Relaxed structures from a DFT study of an ordered monolayer of the phosphonic acid C11H25O4P (R-PO(OH)2 → RPO3H* + ½ H2, R = 11-hydroxyundecyl) on bare Mo(110)

They can include metastable forms, forms that only their symmetry keeps from distorting, and reference structures, such as a clean host or a free molecule. Many lattices were held, and may come from another functional. Learned potentials proposed many of the starting structures, and made any amorphous part.

A slab (11 C, 24 H, 12 Mo, 4 O and 1 P atoms), relaxed in rev-vdW-DF2 with the first 6 atoms held:
52
Lattice="0.9076 5.1342 0 -3.6304 2.5671 0 0 0 42" pbc="T T F"
Mo -1.815 1.284 1
Mo -2.723 3.851 1
Mo 0 3.851 1
Mo 0 0 3.223
Mo -0.908 2.567 3.223
Mo -1.815 5.134 3.223
Mo -0.001 3.851 5.438
Mo -0.909 6.414 5.448
Mo -2.725 3.85 5.456
Mo -3.622 2.57 7.649
Mo -0.913 2.573 7.605
Mo -1.821 5.134 7.598
O -0.772 2.609 9.844
O -3.585 2.74 9.818
H -1.222 4.075 10.039
O -1.937 4.806 9.956
P 0.251 1.59 10.339
C -3.355 4.087 12.144
H -0.02 4.87 12.279
H -2.392 3.617 12.421
H 0.311 2.558 12.525
H -0.94 6.356 12.52
C -0.885 0.73 12.76
C -0.722 0.567 14.272
H -0.978 3.884 14.411
H -3.369 2.666 14.477
H -0.683 1.564 14.754
H -1.896 5.35 14.773
C -0.912 4.863 14.926
C -0.682 4.628 16.419
H -1.869 2.822 16.545
H 0.299 4.133 16.563
H -0.603 5.603 16.939
H -2.753 4.293 16.962
C -1.774 3.787 17.082
C -1.517 3.515 18.564
H -0.538 3.01 18.679
H -1.784 6.84 18.671
H 0.044 0.597 19.103
H -1.421 4.477 19.103
C -2.604 2.664 19.22
C -2.356 2.372 20.702
H -2.537 5.63 20.71
H -1.35 1.925 20.825
H 0.129 4.458 21.216
H -2.345 3.319 21.274
C -2.497 6.566 21.297
H -1.203 5.784 22.847
C -2.219 6.207 22.752
O -3.105 5.188 23.252
H -0.348 3.023 23.419
H -2.258 7.111 23.391

A slab (11 C, 24 H, 12 Mo, 4 O and 1 P atoms), relaxed in rev-vdW-DF2 with the first 6 atoms held:
52
Lattice="0.9076 5.1342 0 -3.6304 2.5671 0 0 0 42" pbc="T T F"
Mo -1.815 1.284 1
Mo -2.723 3.851 1
Mo 0 3.851 1
Mo 0 0 3.223
Mo -0.908 2.567 3.223
Mo -1.815 5.134 3.223
Mo -2.731 3.841 5.444
Mo 0.009 3.862 5.443
Mo -1.814 1.283 5.473
Mo -0.892 2.548 7.55
Mo -1.829 5.164 7.567
Mo 0.899 5.115 7.726
O -0.628 5.149 9.532
O -1.981 2.552 9.586
P -1.519 1.301 10.388
H -2.968 3.685 10.395
O -0.062 1.507 10.985
H -2.687 6.18 11.446
C -1.662 6.299 11.836
H -2.531 2.143 12.349
H -1.251 4.207 12.254
C -1.313 5.164 12.805
H -0.311 5.338 13.239
H 0.287 2.303 13.457
C -2.355 5.05 13.919
H -1.933 2.981 14.412
H -2.434 6.022 14.445
C -2.06 3.949 14.937
H -1.089 4.148 15.432
H -0.49 1.033 15.492
C -3.155 3.81 15.994
H 0.338 2.216 16.507
H -1.829 6.886 16.526
C -2.878 2.726 17.035
H -1.917 2.939 17.542
H -0.41 4.952 17.575
C 0.553 5.161 18.082
H -0.492 1 18.592
H -2.693 5.665 18.608
C -2.808 6.64 19.122
H -1.836 6.833 19.615
H -1.25 3.812 19.679
C -0.275 3.961 20.182
H 0.049 1.862 20.626
H -0.356 4.915 20.735
C -0.036 2.82 21.172
H -2.132 2.603 21.688
H -2.705 5.534 21.697
C -1.151 2.694 22.194
H -1.193 3.598 22.831
O -0.895 1.52 22.995
H -1.594 1.46 23.671

A slab (11 C, 24 H, 12 Mo, 4 O and 1 P atoms), relaxed in rev-vdW-DF2 with the first 6 atoms held:
52
Lattice="0.9076 5.1342 0 -3.6304 2.5671 0 0 0 42" pbc="T T F"
Mo -1.815 1.284 1
Mo -2.723 3.851 1
Mo 0 3.851 1
Mo 0 0 3.223
Mo -0.908 2.567 3.223
Mo -1.815 5.134 3.223
Mo -1.814 1.283 5.438
Mo -2.726 3.849 5.447
Mo 0 3.849 5.457
Mo -0.913 2.578 7.649
Mo -1.807 5.131 7.604
Mo -2.72 7.695 7.599
O -0.76 2.657 9.827
O -1.819 5.277 9.832
O 0.631 4.904 9.95
H -0.299 5.332 10.033
P 0.51 3.327 10.335
C 0.475 3.33 12.141
H -2.797 2.51 12.312
H -0.491 3.787 12.426
H -3.197 4.844 12.474
H -1.04 6.127 12.594
C -1.992 6.654 12.794
C -2.193 6.829 14.301
H -1.902 3.487 14.454
H 0.461 4.756 14.478
H -1.023 2.005 14.845
H -2.269 5.837 14.788
C -1.999 2.513 14.975
C -2.256 2.765 16.461
H -3.236 3.269 16.58
H -1.061 4.564 16.589
H -2.353 1.796 16.989
H -0.193 3.093 17.038
C -1.171 3.606 17.134
C -1.453 3.895 18.609
H -2.43 4.41 18.7
H -0.259 5.693 18.715
H -1.568 2.939 19.156
H 0.606 4.23 19.193
C -0.372 4.744 19.277
C -0.656 5.062 20.747
H -0.456 1.794 20.76
H -1.659 5.524 20.836
H -3.15 2.964 21.313
H -0.694 4.124 21.333
C -0.521 0.867 21.358
C -0.841 1.25 22.799
H -1.863 1.662 22.859
O 0.02 2.291 23.301
H -2.738 4.47 23.501
H 0.101 5.494 23.456

A slab (11 C, 24 H, 12 Mo, 4 O and 1 P atoms), relaxed in rev-vdW-DF2 with the first 6 atoms held:
52
Lattice="0.9076 5.1342 0 -3.6304 2.5671 0 0 0 42" pbc="T T F"
Mo -1.815 1.284 1
Mo -2.723 3.851 1
Mo 0 3.851 1
Mo 0 0 3.223
Mo -0.908 2.567 3.223
Mo -1.815 5.134 3.223
Mo 0.003 3.856 5.424
Mo -1.812 1.285 5.463
Mo -2.721 3.853 5.463
Mo -1.811 5.146 7.532
Mo -0.912 2.591 7.649
Mo -2.716 7.687 7.676
O -0.761 2.548 9.806
O 0.668 5.17 9.796
H -1.618 3.623 10.519
P -0.166 1.349 10.582
O -2.297 4.24 10.984
H -1.247 6.266 11.77
C -1.109 1.236 12.106
H 0.215 4.276 12.478
H -1.023 2.212 12.617
C 0.16 5.22 13.05
H -3.375 2.817 13.486
H -1.868 4.893 13.693
C -0.884 5.085 14.162
H -0.456 3.019 14.663
H -0.983 6.055 14.689
C -0.583 3.989 15.183
H -2.645 3.646 15.744
H 0.388 4.193 15.676
C -1.678 3.856 16.243
H -1.27 1.798 16.784
H -1.812 4.831 16.752
C -1.404 2.775 17.289
H -0.439 2.985 17.791
H -2.567 7.588 17.835
C -2.509 2.656 18.339
H -2.637 3.633 18.846
H -1.228 5.728 18.873
C -1.339 6.705 19.383
H -1.274 1.761 19.877
H 0.218 3.884 19.941
C -2.437 6.602 20.443
H -2.112 4.505 20.899
H -3.425 2.425 20.991
C -2.201 5.466 21.44
H -0.667 2.676 21.95
H -1.242 5.618 21.968
C 0.312 2.777 22.459
H 0.263 3.686 23.087
O -3.061 4.179 23.273
H -0.139 1.547 23.939

A slab (22 C, 48 H, 28 Mo, 8 O and 2 P atoms), relaxed in rev-vdW-DF2 with the first 14 atoms held:
108
Lattice="4.538 10.2683 0 -3.6304 2.5671 0 0 0 42" pbc="T T F"
Mo -1.815 1.284 1
Mo -2.723 3.851 1
Mo 0 3.851 1
Mo -0.908 6.418 1
Mo 1.815 6.418 1
Mo 0.908 8.985 1
Mo 3.63 8.985 1
Mo 0 0 3.223
Mo -0.908 2.567 3.223
Mo -1.815 5.134 3.223
Mo 0.908 5.134 3.223
Mo 0 7.701 3.223
Mo 2.723 7.701 3.223
Mo 1.815 10.268 3.223
Mo -1.804 1.275 5.422
Mo -2.712 3.844 5.469
Mo -0.002 3.851 5.475
Mo -0.931 6.431 5.466
Mo 1.797 6.423 5.462
Mo 0.897 8.984 5.461
Mo 3.644 8.976 5.455
Mo -3.556 2.531 7.534
Mo 0.875 5.139 7.618
Mo -1.8 5.179 7.637
Mo 2.767 7.75 7.586
Mo 1.829 10.269 7.625
Mo -0.862 2.498 7.662
Mo -0.074 7.794 7.671
O 2.417 8.966 9.423
O -0.662 5.114 9.54
O -0.51 2.57 9.864
O 0.019 8.146 9.913
P -0.829 3.93 10.532
P 1.424 8.425 10.493
H 0.597 1.742 10.568
H 2.567 6.491 10.566
O -2.283 3.9 11.14
O 2.01 7.127 11.153
H 1.003 10.584 11.274
H 1.288 4.255 11.458
C 1.344 9.665 11.788
H 3.472 10.114 11.771
C 0.286 4.161 11.919
H -0.136 6.269 12.202
H 0.296 3.224 12.501
H 0.549 9.387 12.501
C 2.672 9.922 12.51
C 0.001 5.366 12.821
H -2.206 1.758 12.867
H 2.966 9.02 13.076
H 2.094 5.664 13.208
H -0.943 5.206 13.374
C 2.556 11.117 13.458
H 0.146 1.205 13.641
C 1.161 5.59 13.794
H 0.836 7.715 13.998
H 1.687 10.968 14.13
C -0.731 1.079 14.305
H 1.276 4.701 14.444
H -1.058 3.194 14.631
C 1.021 6.843 14.655
H 3.141 7.214 14.855
H 4.014 10.442 14.909
C -0.857 2.286 15.234
H 0.127 6.759 15.303
H -2.364 5.206 15.463
C 2.256 7.113 15.515
H 1.939 9.241 15.755
H -1.748 2.159 15.881
C 0.373 2.519 16.109
H 2.459 6.231 16.153
H 0.023 4.633 16.419
C 2.134 8.356 16.393
H 0.625 11.302 16.604
H 0.568 1.616 16.718
C 0.245 3.734 17.026
H 1.245 8.257 17.045
H -1.27 6.703 17.2
C 3.368 8.614 17.258
H 3.051 10.735 17.531
H -0.633 3.602 17.689
C 1.491 3.99 17.873
H -0.054 10.29 17.878
H 1.086 6.088 18.21
C 3.234 9.841 18.159
H -2.805 2.432 18.399
H -1.906 5.658 18.473
C 1.363 5.195 18.803
H 2.338 9.736 18.802
H -0.146 8.204 18.869
C 0.831 12.646 19.04
H -0.327 1.958 19.191
H 0.534 5.02 19.514
C -0.98 8.046 19.579
H 0.976 11.777 19.708
C -0.18 1.095 19.865
H 2.226 7.585 19.897
H -1.665 3.903 20.09
H -0.723 7.161 20.191
H -1.073 1.044 20.517
C 2.549 6.704 20.476
C -2.574 3.924 20.715
O 0.181 9.652 21.056
O 1.062 2.659 21.329
H 1.794 6.53 21.27
H -2.465 3.131 21.483
H 0.523 8.896 21.569
H 0.261 2.744 21.878

A slab (22 C, 48 H, 28 Mo, 8 O and 2 P atoms), relaxed in rev-vdW-DF2 with the first 14 atoms held:
108
Lattice="4.538 10.2683 0 -3.6304 2.5671 0 0 0 42" pbc="T T F"
Mo -1.815 1.284 1
Mo -2.723 3.851 1
Mo 0 3.851 1
Mo -0.908 6.418 1
Mo 1.815 6.418 1
Mo 0.908 8.985 1
Mo 3.63 8.985 1
Mo 0 0 3.223
Mo -0.908 2.567 3.223
Mo -1.815 5.134 3.223
Mo 0.908 5.134 3.223
Mo 0 7.701 3.223
Mo 2.723 7.701 3.223
Mo 1.815 10.268 3.223
Mo -0.007 3.852 5.414
Mo -1.818 1.288 5.47
Mo -2.728 3.859 5.465
Mo -0.898 6.417 5.468
Mo 1.825 6.416 5.479
Mo 0.902 8.98 5.472
Mo 3.643 8.99 5.453
Mo -1.814 5.12 7.536
Mo 0.892 5.115 7.572
Mo 2.752 7.679 7.573
Mo 4.507 10.232 7.624
Mo 1.812 10.307 7.619
Mo -0.931 2.609 7.659
Mo 0.001 7.672 7.761
O 2.075 5.103 9.491
O 3.391 10.255 9.538
O 1.541 7.646 9.6
O -1.208 2.531 9.89
P 1.928 6.359 10.383
P -0.921 1.155 10.534
H -2.339 3.312 10.555
H 0.454 8.855 10.563
O -3.096 3.708 11.135
H -0.258 6.003 11.085
O -0.313 9.145 11.138
H 1.508 11.132 11.517
C 0.694 6.052 11.648
H 1.02 3.911 11.79
C 2.529 11.164 11.939
H 2.904 9.028 12.039
H 0.637 6.946 12.294
C 0.901 4.774 12.469
H -1.962 1.79 12.585
C 2.824 9.885 12.733
H -1.202 4.399 12.793
H 1.833 4.857 13.06
H 0.766 9.516 13.243
H 3.807 9.976 13.231
C -0.287 4.524 13.403
H 0.11 2.414 13.686
C 1.733 9.601 13.767
H 2.195 7.487 13.907
H -0.458 5.421 14.031
C -0.104 3.305 14.307
H 1.635 10.466 14.449
H -2.213 2.889 14.563
C 1.972 8.333 14.586
H -0.115 7.831 14.821
H 0.792 3.449 14.944
C -1.317 3.035 15.199
H 2.877 8.454 15.215
H -0.911 0.932 15.51
C 0.775 7.977 15.466
H 1.235 5.87 15.69
H -1.532 3.934 15.809
C -1.146 1.827 16.119
H 0.53 8.838 16.117
C 0.98 6.735 16.332
H 1.281 11.668 16.332
H -1.109 6.211 16.519
H -0.265 1.984 16.771
H 1.857 6.888 16.991
C 2.164 11.812 16.985
C -0.243 6.398 17.184
H 2.571 9.707 17.268
H 0.229 4.308 17.495
H -2.602 2.434 17.601
H -0.52 7.281 17.79
C 2.324 10.59 17.888
C -0.044 5.193 18.102
H 0.219 10.145 18.055
H -2.131 4.681 18.281
H 3.198 10.737 18.553
C 1.086 10.282 18.731
H 0.828 5.373 18.763
C -1.271 4.869 18.954
H 1.545 8.183 18.967
H -0.727 2.798 19.259
H 0.84 11.15 19.371
H -1.542 5.749 19.565
H -0.866 8.587 19.603
C 1.244 9.037 19.606
H -3.154 3.108 19.869
C -1.067 3.659 19.868
C -0.037 8.667 20.342
H 2.055 9.182 20.344
C -2.335 3.26 20.61
H -0.268 3.865 20.603
H 0.549 6.797 20.571
H -1.676 1.425 20.923
O 0.069 7.46 21.102
H -0.315 9.451 21.066
H -2.655 4.059 21.298
O -2.18 2.094 21.424

A slab (22 C, 48 H, 28 Mo, 8 O and 2 P atoms), relaxed in rev-vdW-DF2 with the first 14 atoms held:
108
Lattice="4.538 10.2683 0 -3.6304 2.5671 0 0 0 42" pbc="T T F"
Mo -1.815 1.284 1
Mo -2.723 3.851 1
Mo 0 3.851 1
Mo -0.908 6.418 1
Mo 1.815 6.418 1
Mo 0.908 8.985 1
Mo 3.63 8.985 1
Mo 0 0 3.223
Mo -0.908 2.567 3.223
Mo -1.815 5.134 3.223
Mo 0.908 5.134 3.223
Mo 0 7.701 3.223
Mo 2.723 7.701 3.223
Mo 1.815 10.268 3.223
Mo -1.818 1.287 5.418
Mo 1.816 6.415 5.443
Mo -2.725 3.847 5.466
Mo 0.001 3.853 5.47
Mo -0.907 6.419 5.466
Mo 0.908 8.98 5.47
Mo 3.635 8.993 5.463
Mo 4.534 10.265 7.532
Mo -0.92 2.546 7.639
Mo -1.818 5.123 7.622
Mo 0.013 7.702 7.613
Mo 2.727 7.683 7.599
Mo 0.894 5.124 7.675
Mo 1.824 10.304 7.692
O 0.869 4.954 9.85
O 2.628 7.647 9.786
O 1.829 10.096 9.832
O -1.968 5.08 9.854
O -0.793 2.911 10.022
H -1.481 3.678 10.078
O 0.192 8.066 10.101
H -0.495 8.837 10.11
P 0.662 3.542 10.38
P 1.662 8.679 10.369
H 0.482 11.468 11.791
C 1.971 8.735 12.143
H 3.311 10.438 12.106
C 0.716 3.563 12.186
H -0.76 6.394 12.241
H 1.954 5.314 12.438
C 3.341 9.379 12.424
H 0.658 2.509 12.518
H 1.935 7.696 12.518
H -0.201 4.063 12.551
H 1.159 9.29 12.645
C -1.657 6.816 12.732
H -2.296 1.729 13.572
H -3.084 3.268 13.939
C 3.735 9.276 13.897
C -3.071 2.194 14.213
H 0.62 6.944 14.235
H 0.115 10.776 14.2
C -1.523 6.696 14.252
H -1.516 5.625 14.537
H -0.276 8.443 14.499
H 2.959 9.755 14.526
H 1.218 4.568 14.745
C -0.253 7.369 14.769
H -0.539 2.192 15.413
C -2.685 2.047 15.684
H -1.327 3.731 15.779
C -1.328 2.654 16.039
H 1.857 11.24 15.953
H 2.11 7.58 16.112
H -3.468 2.51 16.316
C -0.02 7.235 16.272
H 0.034 6.162 16.541
H 1.17 9.024 16.504
C 1.259 7.941 16.724
H -0.887 7.645 16.825
H -2.456 5.222 17.268
C -0.97 2.492 17.517
H 0.37 4.183 17.632
H -0.967 1.415 17.778
C 0.378 3.105 17.891
H 3.671 8.31 17.945
H -1.765 2.947 18.138
C 1.595 7.753 18.202
H 1.754 6.675 18.403
H 2.629 9.621 18.513
C 2.833 8.538 18.633
H 0.733 8.054 18.826
H -0.756 5.74 19.113
C 0.734 2.947 19.37
H 2.025 4.688 19.45
H 0.774 1.872 19.629
C -1.568 6.183 19.723
H 1.627 11.662 19.741
H -0.078 3.372 19.992
C 3.279 8.266 20.071
H -0.059 9.769 20.17
H 4.116 10.217 20.513
C 0.817 11.728 20.491
H 2.425 8.413 20.759
H 0.761 6.367 21.136
C -1.199 6.079 21.198
H -1.095 5.016 21.497
O -0.012 6.819 21.524
H 1.636 3.948 21.827
H 1.753 10.319 21.845
C 1.397 11.362 21.852
O -1.992 1.894 22.189
H -2.313 2.758 22.507
H 0.625 11.439 22.64

A slab (11 C, 24 H, 16 Mo, 4 O and 1 P atoms), relaxed in rev-vdW-DF2 with the first 8 atoms held:
56
Lattice="-5.4456 0 0 -0.9076 -5.1342 0 0 0 42" pbc="T T F"
Mo -5.446 -3.851 1
Mo -2.723 -3.851 1
Mo -3.63 -1.284 1
Mo -0.908 -1.284 1
Mo -4.538 -2.567 3.223
Mo -1.815 -2.567 3.223
Mo -2.723 0 3.223
Mo 0 0 3.223
Mo -5.446 -3.85 5.452
Mo -2.722 -3.854 5.466
Mo -3.62 -1.272 5.451
Mo -0.915 -1.29 5.455
Mo -1.821 -2.584 7.637
Mo -4.535 -2.539 7.582
Mo -5.441 -0.031 7.605
Mo -2.733 -0.003 7.639
O -1.311 -4.004 9.477
O -4.21 -3.661 9.505
H -0.563 -1.494 9.963
P -5.525 -3.546 10.314
O -5.804 -2.048 10.789
H -3.464 -1.082 11.085
H -3.303 -5.05 11.87
C -5.393 -4.452 11.863
C -3.391 -0.39 11.941
H -0.936 -4.912 12.032
H -2.649 -3.014 12.612
H -5.251 -3.697 12.656
H -4.573 -1.552 13.313
C -3.54 -1.154 13.258
H -1.519 -1.923 13.414
C -2.557 -2.305 13.457
H -3.449 -0.446 14.105
H -1.914 -4.925 14.216
H -3.834 -3.403 14.816
C -2.791 -3.029 14.784
C -1.834 -4.191 15.041
H -0.79 -3.819 15.012
H -2.712 -2.301 15.614
H -5.707 -1.642 15.783
C -2.074 -4.902 16.372
H -2.203 -0.16 16.393
C -0.187 -0.914 16.614
H -4.597 -0.519 16.565
H -2.013 -4.178 17.206
H -4.929 -3.498 17.289
C -0.385 -1.645 17.943
H -1.413 -2.054 17.99
C -4.824 -2.782 18.128
H -3.791 -2.389 18.061
H -0.312 -0.929 18.784
H -3.336 -0.158 18.92
C -4.973 -3.533 19.446
O -4.018 -4.602 19.572
H -6.007 -3.913 19.56
H -4.773 -2.862 20.297

A slab (11 C, 24 H, 16 Mo, 4 O and 1 P atoms), relaxed in rev-vdW-DF2 with the first 8 atoms held:
56
Lattice="-5.4456 0 0 -0.9076 -5.1342 0 0 0 42" pbc="T T F"
Mo -5.446 -3.851 1
Mo -2.723 -3.851 1
Mo -3.63 -1.284 1
Mo -0.908 -1.284 1
Mo -4.538 -2.567 3.223
Mo -1.815 -2.567 3.223
Mo -2.723 0 3.223
Mo 0 0 3.223
Mo -5.455 -3.845 5.462
Mo -2.724 -3.848 5.472
Mo -3.633 -1.276 5.453
Mo -0.893 -1.295 5.451
Mo -2.711 -0.004 7.538
Mo -1.841 -2.536 7.601
Mo -4.555 -2.58 7.676
Mo -5.427 -0.019 7.67
O -6.275 -4.973 9.832
O -4.652 -2.884 9.86
O -1.716 -2.573 10.078
H -2.638 -2.922 10.216
P -5.913 -3.595 10.375
H -3.827 -4.796 11.652
C -5.679 -3.756 12.158
H -4.184 -0.708 12.273
C -4.624 -4.851 12.419
H -5.337 -2.776 12.534
H -1.19 -3.99 12.656
H -1.342 -0.775 13.183
C -3.974 -4.755 13.798
H -3.472 -3.772 13.891
H -2.561 -1.712 14.049
C -2.044 -0.732 14.04
H -4.744 -4.774 14.592
H -4.967 -1.698 14.735
H -1.654 -4.71 15.326
C -1.259 -0.558 15.34
H -0.739 -2.643 15.594
C -5.675 -1.66 15.585
H -1.963 -0.515 16.193
H -3.19 -2.668 16.285
C -4.894 -1.482 16.887
H -4.369 -0.507 16.872
C -3.885 -2.599 17.145
H -4.414 -3.57 17.19
H -1.361 -3.553 17.746
H -5.605 -1.422 17.732
C -3.079 -2.417 18.431
H -2.58 -1.427 18.415
C -2.033 -3.516 18.622
H -2.545 -4.496 18.675
H -3.765 -2.413 19.298
O -5.513 -4.229 19.939
C -1.185 -3.323 19.872
H -0.732 -2.316 19.868
H -5.857 -5.133 20.066
H -1.809 -3.398 20.782

A slab (11 C, 24 H, 16 Mo, 4 O and 1 P atoms), relaxed in rev-vdW-DF2 with the first 8 atoms held:
56
Lattice="5.4456 0 0 -1.8152 5.1342 0 0 0 42" pbc="T T F"
Mo 0.908 1.284 1
Mo 3.63 1.284 1
Mo 0 3.851 1
Mo 2.723 3.851 1
Mo 0 0 3.223
Mo 2.723 0 3.223
Mo -0.908 2.567 3.223
Mo 1.815 2.567 3.223
Mo 3.619 1.29 5.417
Mo 0.904 1.283 5.481
Mo 0.01 3.843 5.457
Mo 2.727 3.853 5.479
Mo 5.415 0.021 7.528
Mo 1.865 2.556 7.6
Mo -0.903 2.565 7.691
Mo 0.892 5.12 7.681
O -0.772 2.713 9.851
O 0.673 4.929 9.881
O 1.795 2.672 10.04
H 1.819 1.691 10.214
P 0.424 3.497 10.378
H -1.445 4.912 11.756
C 0.274 3.624 12.172
H 1.095 4.28 12.505
H 0.426 2.636 12.64
H 3.597 3.412 12.581
C -1.097 4.223 12.551
H 4.409 0.984 13.418
H 1.478 0.681 13.792
C -1.066 4.985 13.876
C 4.829 0.415 14.272
H 2.31 4.713 14.451
H -0.684 4.33 14.684
H 3.089 2.45 15.029
H 0.131 2.149 15.328
C 4.87 1.315 15.506
C 3.5 1.879 15.886
H 2.794 1.042 16.054
H -0.162 0.747 16.363
H 1.743 3.897 16.647
H -1.22 3.616 16.957
C 3.528 2.774 17.126
C 2.153 3.325 17.503
H 1.45 2.479 17.649
H 3.944 2.204 17.979
H 2.216 0.214 18.168
H 2.87 5.048 18.608
C 2.151 4.218 18.747
C 0.763 4.786 19.052
H 0.037 3.967 19.212
H 2.528 3.655 19.622
H 1.091 1.809 19.761
H 3.313 1.36 20.185
C 2.539 0.571 20.269
O 1.238 1.151 20.466
H 2.753 0.005 21.189
